Relaxed point defects in Cs2HfO4 (C2/c)

Each is one defect in a periodic cell, named by the atoms that it adds and removes. Nearby atoms may have rearranged, and its site needn't be the most stable one. Unless it was free, the lattice is the bulk crystal's, which may come from another functional.

One interstitial Hf atom (Cs16Hf9O32, charge +2), loosely relaxed in r2SCAN:
57
Lattice="0.553 -8.5698 -5.7668 0.553 8.5698 -5.7668 11.274 0 -0.0055" pbc="T T T"
O 2.356 -0.172 -11.211
Cs 8.48 1.195 -10.27
Hf 12.17 0.723 -10.188
Cs 4.681 1.343 -10.059
O 6.113 -1.64 -9.741
O 10.922 -0.334 -8.96
O 5.126 3.999 -8.84
O 7.709 -3.907 -8.283
O 2.006 0.664 -8.184
O 7.607 4.371 -8.179
Cs 2.31 3.751 -7.908
O 1.385 -2.614 -7.74
Cs 4.478 -1.77 -7.553
Cs 2.568 -5.395 -7.258
Cs 8.148 -1.208 -7.302
Hf 11.857 -0.713 -7.271
O 6.269 1.433 -7.275
Cs 10.075 -5.466 -7.06
Hf 6.415 -4.882 -7.054
Hf 6.114 3.562 -7.102
Cs 9.987 3.059 -7.036
O 11.509 6.071 -7.037
O 11.421 -2.673 -6.871
O 4.867 1.628 -6.848
O 5.783 -6.868 -6.655
Hf 2.934 1.074 -6.499
O 10.736 0.259 -5.987
O 5.003 -3.986 -5.889
O 4.842 4.591 -5.934
O 2.161 -0.487 -5.777
O 7.492 -4.564 -5.355
O 1.915 2.213 -5.389
O 7.242 3.729 -5.388
O 0.96 -5.876 -4.761
O 6.823 6.753 -4.774
Cs 2.535 -2.891 -4.666
Cs 2.09 5.176 -4.658
O 6.83 -1.746 -4.497
Hf 11.617 1.061 -4.271
Cs 8.013 1.2 -4.272
Hf 6.092 -3.675 -4.163
Cs 9.907 -2.908 -4.224
Hf 6.03 4.863 -4.241
Cs 9.694 5.44 -4.164
O 10.929 -5.902 -3.995
O 10.74 2.695 -3.982
O 5.517 -1.703 -3.738
Cs 4.395 1.148 -3.608
O 10.361 -0.114 -3.153
O 4.656 4.051 -2.969
O 1.536 0.627 -2.644
O 0.974 -2.272 -2.024
O 6.523 1.719 -1.672
Cs 7.75 -1.306 -1.555
Hf 0.208 -0.437 -1.512
Cs 3.912 -1.318 -1.099
O 10.019 0.377 -0.288

One interstitial Hf atom (Cs16Hf9O32, charge +4), loosely relaxed in r2SCAN:
57
Lattice="0.553 -8.5698 -5.7668 0.553 8.5698 -5.7668 11.274 0 -0.0055" pbc="T T T"
O 2.18 -0.468 -10.827
Cs 8.408 1.191 -10.362
Hf 12.235 -1.722 -10.094
Hf 0.973 1.196 -10.092
Cs 4.805 1.192 -9.832
O 5.949 -1.823 -9.722
O 11.032 -0.453 -9.35
O 7.704 -4.098 -8.389
O 7.722 4.501 -8.395
O 1.804 0.763 -8.316
O 1.595 -2.344 -8.2
O 6.987 1.585 -7.686
Cs 8.162 -1.258 -7.516
O 11.616 -2.505 -7.379
Cs 2.663 3.264 -7.447
Cs 2.624 -5.474 -7.278
Hf 6.322 -5.033 -7.18
Cs 10.028 3.094 -7.154
Hf 6.334 3.538 -7.25
Hf 0.794 -0.47 -7.127
O 1.047 6.054 -7.056
Cs 9.986 -5.321 -6.985
Cs 4.57 -1.32 -7.026
O 5.698 1.56 -6.886
O 5.676 -6.988 -6.745
O 11.075 6.212 -6.222
O 10.861 -7.823 -6.103
O 10.617 0.303 -6.098
O 4.932 -4.072 -6.036
O 4.95 4.47 -6.042
O 7.445 -4.652 -5.511
O 1.816 -0.32 -5.486
O 7.42 3.82 -5.507
O 1.065 -5.491 -4.702
O 6.705 -1.755 -4.715
O 1.059 2.582 -4.72
O 6.709 6.747 -4.71
Cs 7.864 1.099 -4.531
Cs 2.748 4.963 -4.491
Hf 6.052 -3.724 -4.333
Cs 2.494 -2.922 -4.345
Cs 9.612 -2.925 -4.326
Hf 0.416 0.669 -4.327
Hf 6.051 4.774 -4.333
Cs 9.356 4.953 -4.169
Cs 4.242 1.103 -4.137
O 11.014 -5.502 -3.964
O 5.397 -1.755 -3.95
O 11.045 2.579 -3.928
O 4.659 -4.652 -3.153
O 10.293 -0.326 -3.173
O 4.687 3.818 -3.157
O 1.488 0.299 -2.559
O 6.414 1.561 -1.775
Cs 7.538 -1.322 -1.638
Hf 11.313 -0.483 -1.533
Cs 3.944 -1.257 -1.15

One interstitial Hf atom (Cs16Hf9O32, charge -2), loosely relaxed in r2SCAN:
57
Lattice="0.553 -8.5698 -5.7668 0.553 8.5698 -5.7668 11.274 0 -0.0055" pbc="T T T"
Cs 4.623 1.243 -10.197
Hf 12.185 -0.761 -10.143
Cs 8.538 1.258 -10.105
Hf 12.186 2.176 -10.074
O 5.935 -1.811 -9.77
O 5.318 3.811 -8.959
O 10.522 -0.744 -8.891
O 1.51 0.844 -8.773
O 1.702 -1.863 -8.633
O 7.644 -4.077 -8.362
O 7.666 4.726 -8.352
Cs 2.367 -5.185 -7.601
O 7.121 1.63 -7.548
Cs 8.01 -1.296 -7.439
Cs 2.862 2.969 -7.417
Cs 4.231 -1.257 -7.277
Hf 6.228 -5.002 -7.226
Hf 11.642 -1.065 -7.187
Hf 6.442 3.588 -7.243
Cs 9.822 -5.51 -6.988
O 5.781 1.579 -6.843
Cs 10.173 3.075 -6.848
O 11.072 -2.815 -6.711
O 4.913 -3.958 -6.121
O 5.038 4.478 -6.092
O 10.402 0.03 -5.89
O 11.012 6.654 -5.907
O 1.719 -0.379 -5.754
O 2.041 8.005 -5.581
O 10.849 -7.714 -5.519
O 7.32 -4.699 -5.506
O 7.484 3.856 -5.467
O 1.913 -5.515 -4.952
Cs 2.475 5.147 -4.825
O 6.648 -1.696 -4.725
O 0.996 2.43 -4.733
O 6.725 6.765 -4.708
Cs 2.439 -2.894 -4.462
Cs 7.969 1.069 -4.484
Hf 6.008 -3.689 -4.36
Cs 9.52 -2.812 -4.343
Hf 0.441 0.433 -4.346
Hf 6.07 4.796 -4.346
Cs 4.131 1.097 -4.185
O 5.27 -1.725 -4.103
O 11.03 2.355 -3.868
Cs 9.716 5.058 -3.918
O 10.173 -5.343 -3.706
O 4.653 3.844 -3.23
O 10.474 -0.486 -2.976
O 1.762 0.029 -2.827
O 1.334 -2.807 -1.896
O 6.423 1.594 -1.85
Hf 0.567 -1.111 -1.548
Cs 7.961 -1.252 -1.355
Cs 4.14 -1.335 -1.323
O 5.102 1.586 -1.112

One interstitial Hf atom (Cs16Hf9O32, charge -4, atomic moments summing to 1.7 μB), loosely relaxed in r2SCAN:
57
Lattice="0.553 -8.5698 -5.7668 0.553 8.5698 -5.7668 11.274 0 -0.0055" pbc="T T T"
Hf 12.214 -0.687 -10.111
Cs 4.644 1.204 -10.103
Cs 8.547 1.218 -10.135
O 5.578 -1.955 -9.666
O 10.554 -0.562 -8.859
O 1.723 0.925 -8.905
O 1.627 -1.838 -8.6
O 7.627 -4.057 -8.337
O 7.67 4.711 -8.349
Cs 2.429 -5.492 -7.747
O 7.078 1.618 -7.61
O 1.999 5.826 -7.609
Cs 7.925 -1.293 -7.502
Cs 2.826 3.045 -7.385
Hf 6.213 -5.001 -7.255
Cs 4.142 -1.258 -7.252
Hf 6.446 3.59 -7.215
Cs 9.825 -5.52 -7.063
Hf 11.544 -1.097 -7.143
O 5.744 1.574 -6.893
O 10.839 -2.822 -6.783
Cs 10.189 2.956 -6.775
O 4.935 -3.92 -6.139
O 5.046 4.516 -6.118
O 10.344 0.044 -5.886
O 11.057 6.718 -5.875
O 1.631 -0.512 -5.736
O 2.049 8.106 -5.573
O 10.809 -7.641 -5.478
O 7.313 -4.738 -5.483
O 7.461 3.785 -5.468
O 1.921 -5.431 -5.123
O 1.343 2.266 -4.957
O 7.101 6.623 -4.781
O 6.658 -1.708 -4.692
Cs 2.478 5.164 -4.741
Cs 7.949 1.076 -4.45
Hf 6.011 -3.71 -4.359
Cs 2.469 -2.871 -4.423
Hf 0.429 -6.312 -4.349
Cs 9.489 -2.789 -4.339
Hf 11.682 0.544 -4.347
Cs 4.122 1.078 -4.259
Hf 6.066 4.92 -4.347
O 5.274 -1.738 -4.081
Cs 9.68 5.1 -3.972
O 10.688 2.227 -3.747
O 10.371 -5.218 -3.565
O 4.76 -4.758 -3.206
O 4.671 3.763 -3.245
O 10.504 -0.563 -2.961
O 1.756 0.115 -2.796
O 6.412 1.571 -1.79
Hf 0.604 -1.071 -1.539
Cs 8.005 -1.251 -1.405
Cs 4.196 -1.303 -1.231
O 5.075 1.59 -1.079

One interstitial Hf atom (Cs16Hf9O32, charge +1, atomic moments summing to 0.8 μB), loosely relaxed in r2SCAN:
57
Lattice="0.553 -8.5698 -5.7668 0.553 8.5698 -5.7668 11.274 0 -0.0055" pbc="T T T"
O 2.36 -0.059 -11.269
Cs 8.505 1.143 -10.338
Hf 12.182 0.763 -10.178
Cs 4.766 1.3 -9.935
O 6.12 -1.623 -9.734
O 11.381 2.667 -9.736
O 11.029 -0.421 -8.976
O 5.054 4.013 -8.771
O 2.019 0.756 -8.263
O 7.665 -3.884 -8.21
O 7.527 4.426 -8.101
O 1.326 -2.746 -7.78
Cs 2.151 3.819 -7.817
O 7.082 1.705 -7.664
Cs 8.388 -1.209 -7.434
Hf 0.758 -0.779 -7.298
Cs 4.888 -1.641 -7.205
Cs 10.037 -5.451 -7.132
Cs 2.597 -5.408 -7.109
Cs 9.826 2.926 -7.114
Hf 6.386 -4.919 -7.019
Hf 6.022 3.45 -7.042
O 11.537 6.104 -7.025
O 11.456 -2.69 -6.794
O 5.803 -6.935 -6.659
O 4.791 1.719 -6.705
Hf 2.926 1.206 -6.554
O 2.439 -0.563 -6.009
O 10.884 0.141 -6.005
O 4.777 4.593 -5.852
O 4.951 -4.115 -5.812
O 7.459 -4.63 -5.3
O 1.839 2.164 -5.302
O 7.162 3.7 -5.317
O 6.82 6.724 -4.778
O 0.85 -5.788 -4.739
Cs 2.534 -2.836 -4.604
O 6.794 -1.83 -4.594
Cs 2.182 5.206 -4.497
Cs 7.866 1.135 -4.421
Hf 11.516 1.11 -4.294
Cs 9.676 5.415 -4.345
Cs 9.88 -2.914 -4.238
Hf 5.98 4.855 -4.197
Hf 6.056 -3.74 -4.104
O 10.517 2.686 -4.107
O 5.485 -1.725 -3.833
Cs 4.299 1.168 -3.597
O 10.269 -0.083 -3.144
O 4.62 4.023 -2.911
O 1.429 0.716 -2.657
O 0.94 -2.191 -2.099
O 6.521 1.706 -1.712
Cs 7.703 -1.288 -1.615
Hf 0.15 -0.388 -1.521
Cs 3.903 -1.353 -1.063
O 9.99 0.389 -0.267

One interstitial Hf atom (Cs16Hf9O32, charge -1, atomic moments summing to 0.8 μB), loosely relaxed in r2SCAN:
57
Lattice="0.553 -8.5698 -5.7668 0.553 8.5698 -5.7668 11.274 0 -0.0055" pbc="T T T"
Hf 12.063 -0.847 -10.224
Cs 4.689 1.187 -10.153
Cs 8.498 1.282 -10.1
Hf 12.187 2.095 -9.939
O 5.91 -1.815 -9.768
O 10.472 -0.654 -8.907
O 1.555 -1.944 -8.601
O 1.447 0.734 -8.59
O 7.66 -4.067 -8.368
O 7.109 1.641 -7.579
Cs 2.48 -5.493 -7.513
Cs 7.965 -1.236 -7.503
Cs 2.906 3.004 -7.399
Cs 4.237 -1.326 -7.284
Hf 11.746 -0.669 -7.261
Hf 6.457 3.597 -7.258
Hf 6.246 -5 -7.239
Cs 9.807 -5.717 -7.039
O 5.776 1.59 -6.862
O 11.4 -2.647 -6.839
Cs 10.232 3.453 -6.841
O 4.914 -3.976 -6.122
O 5.041 4.471 -6.098
O 10.928 6.592 -5.957
O 10.417 0.031 -5.894
O 1.763 -0.168 -5.738
O 10.871 -7.736 -5.466
O 7.351 -4.679 -5.531
O 7.504 3.892 -5.491
O 1.964 7.931 -5.53
O 1.902 -5.593 -4.82
O 6.665 -1.7 -4.762
Cs 2.473 5.087 -4.723
O 6.694 6.784 -4.714
Cs 9.585 -2.831 -4.557
Cs 7.96 1.106 -4.571
O 0.878 2.489 -4.629
Cs 2.406 -2.891 -4.534
Hf 6.023 -3.69 -4.375
Hf 6.077 4.806 -4.359
Hf 0.428 0.468 -4.295
Cs 4.178 1.073 -4.21
O 5.311 -1.726 -4.086
O 10.928 2.328 -3.756
Cs 9.667 5.061 -3.799
O 10.198 -5.336 -3.729
O 4.769 -4.74 -3.198
O 4.671 3.833 -3.242
O 10.476 -0.589 -3.009
O 1.724 0.049 -2.773
O 7.152 -3.871 -2.624
O 1.339 -2.842 -1.914
O 6.439 1.597 -1.839
Hf 0.554 -1.168 -1.561
Cs 7.872 -1.268 -1.472
Cs 4.116 -1.36 -1.318
O 5.111 1.588 -1.111

One interstitial Hf atom (Cs16Hf9O32, charge -3, atomic moments summing to 0.8 μB), loosely relaxed in r2SCAN:
57
Lattice="0.553 -8.5698 -5.7668 0.553 8.5698 -5.7668 11.274 0 -0.0055" pbc="T T T"
Cs 4.626 1.255 -10.177
Hf 12.227 -0.739 -10.108
Cs 8.583 1.291 -10.052
O 5.927 -1.804 -9.758
O 10.551 -0.622 -8.875
O 1.714 0.875 -8.9
O 1.639 -1.887 -8.592
O 7.639 -4.065 -8.36
Cs 2.415 -5.487 -7.732
O 7.095 1.647 -7.581
Cs 7.98 -1.293 -7.42
Cs 2.826 3.018 -7.412
Cs 4.137 -1.256 -7.318
Hf 6.227 -4.993 -7.231
Hf 6.439 3.606 -7.247
Hf 11.555 -1.099 -7.14
Cs 9.832 -5.539 -7.029
O 5.756 1.601 -6.874
O 10.845 -2.817 -6.754
Cs 10.226 3 -6.761
O 4.933 -3.915 -6.142
O 5.037 4.506 -6.102
O 10.356 0.048 -5.891
O 11.054 6.663 -5.868
O 1.65 -0.504 -5.745
O 2.072 8.026 -5.563
O 10.841 -7.706 -5.504
O 7.319 -4.7 -5.499
O 7.477 3.867 -5.473
O 1.898 -5.457 -5.102
O 1.346 2.261 -4.95
Cs 2.441 5.113 -4.781
O 6.658 -1.685 -4.701
O 6.718 6.785 -4.692
Hf 11.686 -6.369 -4.355
Hf 6.01 -3.674 -4.368
Cs 2.443 -2.886 -4.444
Cs 7.98 1.084 -4.432
Cs 9.533 -2.819 -4.293
Hf 11.685 0.539 -4.343
Cs 4.097 1.091 -4.281
Hf 6.068 4.807 -4.35
O 5.261 -1.715 -4.121
Cs 9.728 5.052 -3.914
O 10.701 2.225 -3.736
O 10.283 -5.329 -3.608
O 4.762 -4.732 -3.203
O 4.667 3.828 -3.249
O 10.479 -0.546 -2.944
O 1.75 0.095 -2.79
O 7.109 -3.825 -2.588
O 1.399 -2.769 -1.879
O 6.412 1.589 -1.803
Hf 0.588 -1.087 -1.541
Cs 4.148 -1.304 -1.321
Cs 8.017 -1.242 -1.307
O 5.067 1.61 -1.106

One interstitial O atom (Cs16Hf8O33, charge -2), loosely relaxed in r2SCAN:
57
Lattice="0.553 -8.5698 -5.7668 0.553 8.5698 -5.7668 11.274 0 -0.0055" pbc="T T T"
O 2.316 -0.264 -11.342
Cs 8.452 0.996 -10.368
Hf 12.233 0.659 -10.151
O 7.804 -1.74 -9.785
Cs 4.807 0.957 -9.834
O 11.538 2.616 -9.728
O 5.091 -1.963 -9.605
O 10.883 -0.316 -8.989
O 5.174 3.857 -8.846
O 2.065 0.329 -8.432
O 7.659 4.582 -8.314
O 7.539 -3.903 -8.217
O 1.316 -2.628 -7.532
O 7.04 1.672 -7.454
Cs 2.558 -5.55 -7.359
Cs 2.618 3.055 -7.375
Hf 11.965 -0.633 -7.271
Hf 6.217 -4.982 -7.205
Cs 8.223 -1.277 -7.16
Cs 9.948 -5.429 -7.08
Cs 9.981 3 -7.129
Cs 4.43 -1.318 -6.984
Hf 6.308 3.659 -7.042
O 11.241 5.986 -6.953
O 11.28 -2.581 -6.775
O 5.722 1.644 -6.704
O 10.576 0.319 -6.122
O 4.832 -4.105 -5.967
O 4.845 4.55 -6
O 1.787 -0.267 -5.551
O 7.349 -4.723 -5.415
O 7.36 3.978 -5.38
O 6.824 6.865 -5.441
O 0.969 2.623 -4.769
O 1.007 -5.91 -4.742
O 6.563 -1.782 -4.729
Cs 2.311 -3.04 -4.483
Cs 7.894 1.393 -4.493
Cs 2.17 5.477 -4.477
Hf 11.654 0.645 -4.399
Cs 9.663 5.539 -4.361
Hf 5.975 -3.787 -4.258
Hf 5.851 5.214 -4.213
Cs 9.759 -3.137 -4.144
Cs 4.178 1.192 -4.13
O 10.935 2.594 -4.006
O 5.292 -1.803 -3.904
O 10.281 -0.316 -3.245
O 4.602 3.825 -3.128
O 1.479 0.327 -2.678
O 0.735 -2.592 -1.925
Cs 7.653 -1.156 -1.931
O 6.413 1.643 -1.843
Hf 11.376 -0.611 -1.513
Cs 3.831 -1.331 -1.205
O 5.1 1.548 -1.09
O 10.016 0.364 -0.35

One interstitial O atom (Cs16Hf8O33, charge -4), relaxed in r2SCAN:
57
Lattice="0.553 -8.5698 -5.7668 0.553 8.5698 -5.7668 11.274 0 -0.0055" pbc="T T T"
O 2.388 -0.265 -11.216
O 7.319 -1.551 -10.42
Cs 8.545 1.243 -10.257
Hf 0.978 0.589 -10.029
Cs 4.708 1.32 -9.875
O 6.022 -1.648 -9.644
O 11.552 2.545 -9.619
O 10.879 -0.381 -8.904
O 7.867 -3.87 -8.396
O 2.081 0.28 -8.316
O 1.449 -2.619 -7.629
O 6.945 1.768 -7.64
Cs 2.502 -5.443 -7.432
Cs 8.26 -1.257 -7.428
Cs 2.673 3.247 -7.41
Hf 6.415 3.813 -7.257
Hf 6.321 -5.298 -7.236
Cs 10.025 -5.61 -7.099
Hf 0.716 -0.71 -7.127
O 11.412 -2.738 -6.885
Cs 4.528 -1.069 -6.946
O 5.649 1.866 -6.855
Cs 10.191 2.937 -6.875
O 11.571 5.851 -6.812
O 4.934 -6.582 -6.711
O 4.996 -3.727 -6.131
O 10.466 0.084 -6.051
O 5.125 4.841 -6.118
O 7.572 4.061 -5.56
O 7.373 -4.731 -5.473
O 1.692 -0.545 -5.406
O 1.451 2.024 -5.259
O 6.823 -1.654 -4.778
O 1.616 3.41 -4.78
O 1.01 -5.976 -4.655
Cs 2.368 -3.104 -4.556
Hf 6.065 -3.603 -4.468
Cs 7.716 1.246 -4.502
Cs 2.669 5.75 -4.353
Hf 11.418 0.664 -4.289
Hf 6.26 4.957 -4.274
Cs 9.814 -3.171 -4.19
Cs 3.914 1.357 -4.225
Cs 10.133 5.226 -4.118
O 5.531 -1.556 -3.99
O 10.332 2.213 -3.948
O 4.911 3.833 -3.305
O 4.725 -4.492 -3.217
O 10.271 -0.609 -3.082
O 7.235 -3.881 -2.676
O 1.361 0.44 -2.57
O 1.046 -2.541 -1.801
O 6.986 1.779 -1.817
Cs 7.708 -1.124 -1.63
Hf 0.162 -0.668 -1.416
Cs 3.972 -0.921 -1.303
O 10.04 0.198 -0.204

One interstitial O atom (Cs16Hf8O33, charge -1, atomic moments summing to 0.9 μB), loosely relaxed in r2SCAN:
57
Lattice="0.553 -8.5698 -5.7668 0.553 8.5698 -5.7668 11.274 0 -0.0055" pbc="T T T"
O 2.338 -0.266 -11.34
Cs 8.509 1.136 -10.269
Hf 12.234 0.639 -10.151
Cs 4.778 1.033 -9.872
O 7.496 -1.697 -9.845
O 5.207 -1.973 -9.671
O 11.533 2.587 -9.715
O 10.866 -0.333 -8.993
O 5.165 3.906 -8.847
O 2.066 0.282 -8.439
O 7.54 -3.954 -8.28
O 7.656 4.57 -8.33
O 1.271 -2.647 -7.551
O 7.05 1.688 -7.481
Cs 2.554 -5.566 -7.362
Cs 2.571 3.014 -7.371
Hf 11.949 -0.643 -7.272
Hf 6.252 -5.002 -7.158
Cs 10.001 -5.467 -7.073
Cs 8.224 -1.285 -7.139
Cs 10.017 3.055 -7.07
Hf 6.284 3.639 -7.097
Cs 4.408 -1.3 -6.995
O 11.261 5.98 -6.9
O 5.682 -7.016 -6.806
O 11.24 -2.585 -6.789
O 5.734 1.627 -6.73
O 10.573 0.33 -6.121
O 4.85 -4.113 -5.963
O 4.793 4.463 -5.991
O 1.784 -0.28 -5.558
O 7.375 -4.661 -5.435
O 7.305 4.05 -5.403
O 6.996 7.124 -5.439
O 0.975 2.628 -4.752
O 1.004 -5.929 -4.726
O 6.562 -1.749 -4.747
Cs 2.287 -3.063 -4.486
Cs 7.92 1.412 -4.51
Cs 2.129 5.499 -4.478
Hf 11.663 0.639 -4.396
Hf 5.981 -3.744 -4.265
Cs 9.609 5.568 -4.281
Hf 5.778 4.983 -4.22
Cs 9.804 -3.171 -4.144
Cs 4.167 1.147 -4.129
O 10.939 2.594 -3.994
O 5.298 -1.773 -3.916
O 10.301 -0.335 -3.246
O 4.577 3.785 -3.102
O 1.502 0.311 -2.683
Cs 7.714 -1.132 -1.982
O 0.753 -2.614 -1.875
O 6.434 1.634 -1.808
Hf 11.401 -0.625 -1.51
Cs 3.845 -1.346 -1.234
O 10.032 0.341 -0.351

One interstitial O atom (Cs16Hf8O33, charge -3, atomic moments summing to 0.9 μB), loosely relaxed in r2SCAN:
57
Lattice="0.553 -8.5698 -5.7668 0.553 8.5698 -5.7668 11.274 0 -0.0055" pbc="T T T"
O 2.407 -0.306 -11.229
O 7.279 -1.579 -10.433
Cs 8.545 1.214 -10.303
Hf 1.009 0.602 -10.059
Cs 4.751 1.319 -9.903
O 5.974 -1.666 -9.67
O 11.592 2.559 -9.654
O 10.906 -0.354 -8.917
O 7.8 -3.863 -8.374
O 2.117 0.298 -8.349
O 1.468 -2.596 -7.605
O 6.977 1.774 -7.647
Cs 2.564 -5.48 -7.412
Cs 8.255 -1.239 -7.418
Cs 2.676 3.179 -7.442
Hf 6.332 -5.303 -7.232
Hf 0.744 -0.669 -7.172
Hf 6.392 3.791 -7.247
Cs 10.025 -5.566 -7.082
Cs 4.545 -1.139 -7.006
O 11.431 -2.674 -6.853
Cs 10.116 2.97 -6.941
O 5.688 1.822 -6.845
O 11.508 5.86 -6.833
O 4.985 -6.643 -6.732
O 4.98 -3.784 -6.11
O 10.541 0.158 -6.061
O 5.058 4.758 -6.088
O 7.373 -4.748 -5.457
O 7.536 4.06 -5.543
O 1.762 -0.381 -5.447
O 1.567 2.245 -5.001
O 6.823 -1.676 -4.794
O 1.069 -5.975 -4.656
O 0.868 3.454 -4.65
Hf 6.054 -3.627 -4.451
Cs 2.372 -3.051 -4.547
Cs 7.828 1.257 -4.52
Cs 2.613 5.653 -4.43
Hf 11.551 0.626 -4.308
Hf 6.198 4.938 -4.266
Cs 9.779 -3.174 -4.181
Cs 4.116 1.21 -4.122
Cs 9.961 5.364 -4.129
O 5.534 -1.578 -4.002
O 10.436 2.263 -3.939
O 4.843 3.824 -3.283
O 4.696 -4.494 -3.192
O 10.352 -0.559 -3.15
O 7.215 -3.883 -2.657
O 1.451 0.359 -2.59
O 7.023 1.802 -1.878
O 1.015 -2.598 -1.777
Cs 7.716 -1.097 -1.68
Hf 0.199 -0.69 -1.422
Cs 3.998 -0.985 -1.23
O 10.079 0.209 -0.24

Cs in place of one Hf atom (Cs17Hf7O32, charge +1, atomic moments summing to 1.7 μB), loosely relaxed in r2SCAN:
56
Lattice="0.553 -8.5698 -5.7668 0.553 8.5698 -5.7668 11.274 0 -0.0055" pbc="T T T"
Cs 8.458 1.234 -10.254
Cs 0.976 0.369 -10.104
Cs 4.755 1.233 -9.933
O 5.947 -1.722 -9.724
O 10.449 -0.38 -8.517
O 7.723 -4.059 -8.402
O 7.722 4.594 -8.39
O 1.899 0.321 -8.214
O 6.994 1.679 -7.67
O 1.344 -2.615 -7.62
Cs 7.995 -1.231 -7.401
Cs 2.617 -5.534 -7.331
Cs 2.661 3.054 -7.272
Cs 9.998 -5.516 -7.154
Hf 6.316 -4.942 -7.205
Hf 6.344 3.629 -7.232
Cs 4.353 -1.273 -7.078
Cs 10.036 3.037 -7.095
Hf 11.755 -0.762 -7.047
O 5.701 1.635 -6.88
O 5.671 -6.893 -6.757
O 11.324 5.952 -6.811
O 11.46 -2.788 -6.672
O 4.94 -3.982 -6.039
O 4.945 4.51 -6.023
O 2.22 8.191 -5.915
O 10.421 0.05 -5.765
O 1.785 -0.092 -5.651
O 7.438 -4.59 -5.507
O 7.451 3.964 -5.522
O 1.01 2.673 -4.79
O 6.705 -1.681 -4.701
O 6.714 6.848 -4.701
O 0.982 -5.432 -4.612
Cs 7.901 1.209 -4.479
Cs 2.371 5.489 -4.51
Hf 6.051 -3.66 -4.328
Cs 2.434 -2.796 -4.344
Cs 9.679 -2.797 -4.322
Hf 0.416 0.711 -4.33
Hf 6.055 4.874 -4.326
Cs 4.201 1.209 -4.18
Cs 9.739 5.483 -4.148
O 11.081 -5.451 -4.026
O 5.392 -1.683 -3.968
O 11.086 2.67 -3.875
O 4.664 -4.595 -3.157
O 4.654 3.96 -3.143
O 10.324 -0.097 -3.014
O 1.684 0.056 -2.897
O 0.657 -2.786 -1.989
O 6.41 1.634 -1.78
Cs 7.758 -1.278 -1.58
Hf 0.354 -0.761 -1.612
Cs 4.119 -1.232 -1.264
O 10.201 0.319 -0.454

Cs in place of one Hf atom (Cs17Hf7O32, charge -1, atomic moments summing to 1.7 μB), loosely relaxed in r2SCAN:
56
Lattice="0.553 -8.5698 -5.7668 0.553 8.5698 -5.7668 11.274 0 -0.0055" pbc="T T T"
Cs 8.492 1.107 -10.326
Cs 12.199 1.067 -10.117
Cs 4.654 1.128 -9.857
O 5.942 -1.741 -9.725
O 5.266 3.851 -8.928
O 10.526 -0.464 -8.666
O 7.67 -4.048 -8.373
O 7.748 4.517 -8.393
O 2.077 0.323 -7.964
O 1.278 -2.65 -7.718
O 7.027 1.615 -7.612
O 1.322 5.8 -7.547
Cs 2.5 -5.506 -7.374
Cs 8.079 -1.241 -7.428
Cs 9.968 -5.519 -7.28
Hf 6.276 -4.989 -7.219
Hf 11.791 -0.718 -7.192
Hf 6.386 3.576 -7.216
Cs 2.695 3.041 -7.126
Cs 10.171 3.067 -7.068
Cs 4.298 -1.31 -7.024
O 11.32 -2.76 -6.865
O 5.617 -6.944 -6.809
O 5.729 1.591 -6.826
O 11.361 5.923 -6.699
O 4.994 4.528 -6.063
O 4.928 -4.035 -6.039
O 10.485 0.278 -5.957
O 2.105 8.122 -5.761
O 7.405 -4.717 -5.508
O 7.454 3.907 -5.483
O 1.727 -0.42 -5.448
O 0.556 -4.792 -5.013
O 6.721 -1.768 -4.7
O 1.042 2.62 -4.738
O 6.712 6.827 -4.702
Cs 7.985 1.148 -4.523
Cs 2.275 5.586 -4.463
Cs 9.697 -2.895 -4.42
Hf 6.06 -3.747 -4.33
Hf 0.418 0.608 -4.332
Hf 6.05 4.854 -4.331
Cs 2.454 -2.843 -4.195
Cs 9.817 5.572 -4.197
Cs 4.129 1.137 -4.124
O 5.41 -1.768 -3.944
O 11.054 2.614 -3.913
O 0.435 -4.789 -3.668
O 10.383 -0.44 -3.233
O 4.648 3.904 -3.184
O 1.621 0.26 -2.712
O 6.362 1.588 -1.828
Cs 7.795 -1.318 -1.652
Hf 0.308 -0.726 -1.482
Cs 4.022 -1.228 -1.21
O 10.003 0.319 -0.746

Cs in place of one Hf atom (Cs17Hf7O32, charge -3), loosely relaxed in r2SCAN:
56
Lattice="0.553 -8.5698 -5.7668 0.553 8.5698 -5.7668 11.274 0 -0.0055" pbc="T T T"
Cs 8.033 1.048 -10.199
Cs 11.597 1.001 -10.204
Cs 4.231 1.147 -9.971
O 5.943 -1.674 -9.755
O 5.271 3.84 -8.857
O 10.554 -1.045 -8.682
O 2.243 -0.398 -8.513
O 7.667 -3.977 -8.31
O 7.705 4.497 -8.258
O 7.048 1.581 -7.464
Hf 0.743 -0.878 -7.364
Cs 2.536 2.997 -7.359
Cs 2.575 -5.582 -7.345
O 1.186 -2.971 -7.294
Hf 6.303 -4.925 -7.141
Cs 8.371 -1.248 -7.064
Cs 10.135 3.13 -7.122
Hf 6.32 3.53 -7.12
Cs 4.498 -1.264 -7.003
Cs 10.197 -5.169 -6.928
O 11.123 6.211 -6.86
O 5.555 -6.88 -6.777
O 5.737 1.556 -6.706
O 10.857 0.58 -6.427
O 11.399 -2.607 -6.286
O 4.988 -3.945 -5.965
O 4.911 4.494 -5.985
O 2.014 -0.231 -5.691
O 7.408 -4.718 -5.4
O 7.364 3.879 -5.376
O 0.98 2.828 -4.816
O 6.643 6.8 -4.836
Hf 0.6 0.69 -4.635
O 6.769 -1.739 -4.491
Cs 2.068 5.862 -4.524
O 1.674 -5.579 -4.427
Cs 2.303 -2.854 -4.309
Hf 5.977 4.879 -4.267
Cs 9.74 5.302 -4.317
Hf 6.055 -3.727 -4.22
Cs 4.24 1.195 -4.131
Cs 8.259 1.274 -4.123
O 10.966 2.575 -4.065
O 0.415 -4.934 -3.969
Cs 9.766 -3.1 -3.999
O 5.441 -1.759 -3.761
O 10.59 -0.529 -3.768
O 4.618 3.97 -3.075
O 1.65 0.424 -2.903
O 0.608 -2.619 -1.797
Hf 11.43 -0.487 -1.759
O 6.327 1.633 -1.748
Cs 7.7 -1.29 -1.541
Cs 3.815 -1.222 -1.273
O 9.859 0.592 -1.305
O 1.338 -0.202 -0.227
